Relaxed surfaces of Th11Fe12C18 (I-43m)

Miller indices refer to the conventional cell with roughly a = 10.6 Å. A slab's termination, or an adsorbate's site, needn't be the most stable one. Unless it was free, the lattice is the bulk crystal's, which may come from another functional.

A (100) slab (36 C, 24 Fe and 22 Th atoms, net moment 2.7 μB), relaxed in r2SCAN with the first 37 atoms held:
82
Lattice="10.5296 0 0 0 10.5296 0 0 0 24.7925" pbc="T T F"
C 0 0 10.203
C 2.577 2.577 10.439
C 7.953 7.953 10.439
Th 2.629 0 10.901
Th 7.901 0 10.901
C 5.265 0.696 10.901
Th 0 2.629 10.901
C 0.696 5.265 10.901
Th 5.265 5.265 10.901
C 9.833 5.265 10.901
Th 0 7.901 10.901
C 5.265 9.833 10.901
C 7.953 2.577 11.363
C 2.577 7.953 11.363
C 0 0 11.598
Fe 6.09 2.407 11.733
Fe 8.122 4.44 11.733
Fe 2.407 6.09 11.733
Fe 4.44 8.122 11.733
Th 3.112 3.112 13.059
Th 7.418 7.418 13.059
Fe 0.839 0.839 13.325
Fe 9.691 9.691 13.325
Th 5.265 0 13.525
C 2.699 0.419 13.482
C 0.419 2.699 13.482
Th 0 5.265 13.525
C 10.111 7.831 13.482
C 7.831 10.111 13.482
C 5.683 2.566 13.569
C 7.964 4.846 13.569
C 2.566 5.683 13.569
C 4.846 7.964 13.569
Fe 6.103 4.426 13.725
Fe 4.426 6.103 13.725
Th 8.376 2.153 13.991
Th 2.153 8.376 13.991
Th 2.139 2.139 7.937
Th 8.391 8.391 7.937
Fe 4.359 4.359 8.245
Fe 6.171 6.171 8.245
Th 5.265 0 8.261
C 7.862 0.414 8.344
C 4.862 2.538 8.261
C 10.116 2.667 8.344
C 2.538 4.862 8.261
Th 0 5.265 8.261
C 7.992 5.667 8.261
C 0.414 7.862 8.344
C 5.667 7.992 8.261
C 2.667 10.116 8.344
Fe 9.7 0.83 8.586
Fe 0.83 9.7 8.586
Th 7.467 3.063 8.709
Th 3.063 7.467 8.709
Fe 4.454 2.378 10.099
Fe 2.378 4.454 10.099
Fe 8.151 6.076 10.099
Fe 6.076 8.151 10.099
Fe 2.838 0.886 15.3
Fe 0.886 2.838 15.3
C 5.265 5.265 15.273
Fe 9.644 7.691 15.3
Fe 7.691 9.644 15.3
C 2.759 2.759 15.609
C 7.771 7.771 15.609
Th 0 0 16.142
Th 5.256 2.663 16.138
Th 2.663 5.256 16.138
Th 7.867 5.273 16.138
Th 5.273 7.867 16.138
C 4.577 0.001 16.266
C 0.001 4.577 16.266
C 10.528 5.953 16.266
C 5.953 10.528 16.266
C 7.77 2.759 16.508
C 2.759 7.77 16.508
C 5.265 5.265 16.65
Fe 7.622 0.907 16.743
Fe 9.623 2.908 16.743
Fe 0.907 7.622 16.743
Fe 2.908 9.623 16.743
